Relaxed structures: PdN2

In PdN2, one Pd atom in 16 was replaced by Co or Sn. All runs used one cell of 48 atoms, in which the atoms and the lattice relaxed.

PdN2 (Pa-3), relaxed in N12 (VASP):
{"group": "Pa-3", "cell": {"a": 5.052}, "sites": [["N", "8c", 0.0681, 0.0681, 0.0681], ["Pd", "4b", 0, 0, 0.5]]}

PdN2 (Pa-3), relaxed in r2SCAN+rVV10 (our DFT code):
{"group": "Pa-3", "cell": {"a": 4.971}, "sites": [["N", "8c", 0.0714, 0.0714, 0.0714], ["Pd", "4b", 0, 0, 0.5]]}

Co substituting for Pd in PdN2 (Pa-3), 1 in 16, relaxed in r2SCAN (our DFT code):
{"group": "R-3", "cell": {"a": 14.002, "c": 8.581}, "sites": [["Co", "3a", 0, 0, 0], ["N", "6c", 0, 0, 0.4279], ["N", "18f", 0.0001, 0.5002, 0.4279], ["N", "18f", 0.0237, 0.2981, 0.4756], ["N", "18f", 0.024, 0.7976, 0.4767], ["N", "18f", 0.0344, 0.9003, 0.1344], ["N", "18f", 0.0578, 0.1874, 0.1876], ["Pd", "9e", 0, 0.5, 0], ["Pd", "18f", 0.0004, 0.7517, 0.0005], ["Pd", "18f", 0.0827, 0.1661, 0.6687]]}

Co substituting for Pd in PdN2 (Pa-3), 1 in 16, relaxed in PBEsol (our DFT code):
{"group": "R-3", "cell": {"a": 13.641, "c": 8.366}, "sites": [["Co", "3a", 0, 0, 0], ["N", "6c", 0, 0, 0.4225], ["N", "18f", 0, 0.5, 0.4226], ["N", "18f", 0.0257, 0.3016, 0.474], ["N", "18f", 0.0258, 0.8013, 0.4745], ["N", "18f", 0.0306, 0.8968, 0.1342], ["N", "18f", 0.0568, 0.1899, 0.19], ["Pd", "9e", 0, 0.5, 0], ["Pd", "18f", 0.0001, 0.7513, 0.0003], ["Pd", "18f", 0.0829, 0.1661, 0.6682]]}

Co substituting for Pd in PdN2 (Pa-3), 1 in 16, relaxed in N12 (VASP):
{"group": "R-3", "cell": {"a": 14.143, "c": 8.676}, "sites": [["Co", "3a", 0, 0, 0], ["N", "6c", 0, 0, 0.4309], ["N", "18f", 0.0002, 0.5004, 0.4308], ["N", "18f", 0.0232, 0.7957, 0.4769], ["N", "18f", 0.0233, 0.2963, 0.4768], ["N", "18f", 0.0368, 0.903, 0.1341], ["N", "18f", 0.057, 0.1849, 0.1852], ["Pd", "9e", 0, 0.5, 0], ["Pd", "18f", 0.0006, 0.7517, 0.0007], ["Pd", "18f", 0.0825, 0.1662, 0.6686]]}

Co substituting for Pd in PdN2 (Pa-3), 1 in 16, relaxed in r2SCAN+rVV10 (our DFT code):
{"group": "R-3", "cell": {"a": 13.884, "c": 8.509}, "sites": [["Co", "3a", 0, 0, 0], ["N", "6c", 0, 0, 0.4266], ["N", "18f", 0.0001, 0.5001, 0.4266], ["N", "18f", 0.0241, 0.299, 0.4752], ["N", "18f", 0.0245, 0.7986, 0.4763], ["N", "18f", 0.0334, 0.8993, 0.1345], ["N", "18f", 0.0578, 0.1883, 0.1884], ["Pd", "9e", 0, 0.5, 0], ["Pd", "18f", 0.0003, 0.7516, 0.0004], ["Pd", "18f", 0.0828, 0.1661, 0.6686]]}

Sn substituting for Pd in PdN2 (Pa-3), 1 in 16, relaxed in r2SCAN (our DFT code) (doubtful):
{"group": "R-3", "cell": {"a": 14.166, "c": 8.65}, "sites": [["N", "6c", 0, 0, 0.4289], ["N", "18f", 0.0002, 0.5002, 0.5708], ["N", "18f", 0.0232, 0.7971, 0.4768], ["N", "18f", 0.0235, 0.2974, 0.4771], ["N", "18f", 0.0359, 0.8901, 0.146], ["N", "18f", 0.0613, 0.1943, 0.1944], ["Pd", "9e", 0, 0.5, 0], ["Pd", "18f", 0.0001, 0.2507, 0.0008], ["Pd", "18f", 0.0832, 0.9162, 0.6664], ["Sn", "3a", 0, 0, 0]]}

Sn substituting for Pd in PdN2 (Pa-3), 1 in 16, relaxed in PBEsol (our DFT code):
{"group": "R-3", "cell": {"a": 13.786, "c": 8.439}, "sites": [["N", "6c", 0, 0, 0.4238], ["N", "18f", 0.0001, 0.5001, 0.5762], ["N", "18f", 0.0249, 0.8006, 0.4745], ["N", "18f", 0.0254, 0.3009, 0.4752], ["N", "18f", 0.0322, 0.8875, 0.1446], ["N", "18f", 0.0592, 0.1954, 0.1953], ["Pd", "9e", 0, 0.5, 0], ["Pd", "18f", 0.0001, 0.2508, 0.0002], ["Pd", "18f", 0.0835, 0.9162, 0.6658], ["Sn", "3a", 0, 0, 0]]}

Sn substituting for Pd in PdN2 (Pa-3), 1 in 16, relaxed in N12 (VASP):
{"group": "R-3", "cell": {"a": 14.358, "c": 8.741}, "sites": [["N", "6c", 0, 0, 0.4314], ["N", "18f", 0.0003, 0.5004, 0.5682], ["N", "18f", 0.0223, 0.2952, 0.4775], ["N", "18f", 0.0224, 0.7955, 0.478], ["N", "18f", 0.0382, 0.8878, 0.1504], ["N", "18f", 0.0645, 0.1951, 0.1952], ["Pd", "9e", 0, 0.5, 0], ["Pd", "18f", 0.0004, 0.251, 0.001], ["Pd", "18f", 0.083, 0.9161, 0.666], ["Sn", "3a", 0, 0, 0]]}

Sn substituting for Pd in PdN2 (Pa-3), 1 in 16, relaxed in r2SCAN+rVV10 (our DFT code):
{"group": "R-3", "cell": {"a": 13.995, "c": 8.551}, "sites": [["N", "6c", 0, 0, 0.4272], ["N", "18f", 0.0001, 0.5001, 0.5727], ["N", "18f", 0.0238, 0.7984, 0.4759], ["N", "18f", 0.0243, 0.2988, 0.4763], ["N", "18f", 0.0342, 0.8896, 0.1447], ["N", "18f", 0.0604, 0.1946, 0.1945], ["Pd", "9e", 0, 0.5, 0], ["Pd", "18f", 0.0001, 0.2506, 0.0006], ["Pd", "18f", 0.0833, 0.9161, 0.6663], ["Sn", "3a", 0, 0, 0]]}
